Relaxed crystal structures

ZrNiP (Pnma), relaxed in r2SCAN:
{"group": "Pnma", "cell": {"a": 6.351, "b": 3.729, "c": 7.141}, "sites": [["Zr", "4c", 0.0166, 0.25, 0.185], ["Ni", "4c", 0.1562, 0.25, 0.5674], ["P", "4c", 0.2811, 0.25, 0.8923]]}

ScZrP (Pnma), relaxed in r2SCAN:
{"group": "Pnma", "cell": {"a": 6.985, "b": 3.534, "c": 9.384}, "sites": [["Sc", "4c", -0.0303, 0.25, 0.1947], ["Zr", "4c", 0.1778, 0.25, 0.5488], ["P", "4c", 0.3227, 0.25, 0.8331]]}

YZrP (Pnma), relaxed in r2SCAN:
{"group": "Pnma", "cell": {"a": 7.387, "b": 3.84, "c": 9.006}, "sites": [["Y", "4c", 0.0247, 0.25, 0.1724], ["Zr", "4c", 0.1407, 0.25, 0.5543], ["P", "4c", 0.2736, 0.25, 0.8518]]}

YScP (Pnma), relaxed in PBEsol:
{"group": "Pnma", "cell": {"a": 7.188, "b": 3.94, "c": 8.514}, "sites": [["Y", "4c", 0.0376, 0.25, 0.1658], ["Sc", "4c", 0.1331, 0.25, 0.5591], ["P", "4c", 0.2603, 0.25, 0.8613]]}

YNbP (Pnma), relaxed in r2SCAN:
{"group": "Pnma", "cell": {"a": 7.177, "b": 3.74, "c": 8.572}, "sites": [["Y", "4c", 0.0404, 0.25, 0.1653], ["Nb", "4c", 0.1273, 0.25, 0.5525], ["P", "4c", 0.2641, 0.25, 0.8607]]}

ScZrP (Pnma), relaxed in r2SCAN:
{"group": "Pnma", "cell": {"a": 6.913, "b": 3.779, "c": 8.386}, "sites": [["Zr", "4c", 0.0378, 0.25, 0.1642], ["Sc", "4c", 0.1356, 0.25, 0.5583], ["P", "4c", 0.2506, 0.25, 0.8585]]}

ScZrP (Pnma), relaxed in PBEsol:
{"group": "Pnma", "cell": {"a": 6.796, "b": 3.752, "c": 8.307}, "sites": [["Zr", "4c", 0.0406, 0.25, 0.1653], ["Sc", "4c", 0.1354, 0.25, 0.5584], ["P", "4c", 0.2476, 0.25, 0.8601]]}

ZrCuP (Pnma), relaxed in PBEsol:
{"group": "Pnma", "cell": {"a": 6.293, "b": 3.655, "c": 7.564}, "sites": [["Zr", "4c", 0.0235, 0.25, 0.1707], ["Cu", "4c", 0.1451, 0.25, 0.565], ["P", "4c", 0.2763, 0.25, 0.876]]}
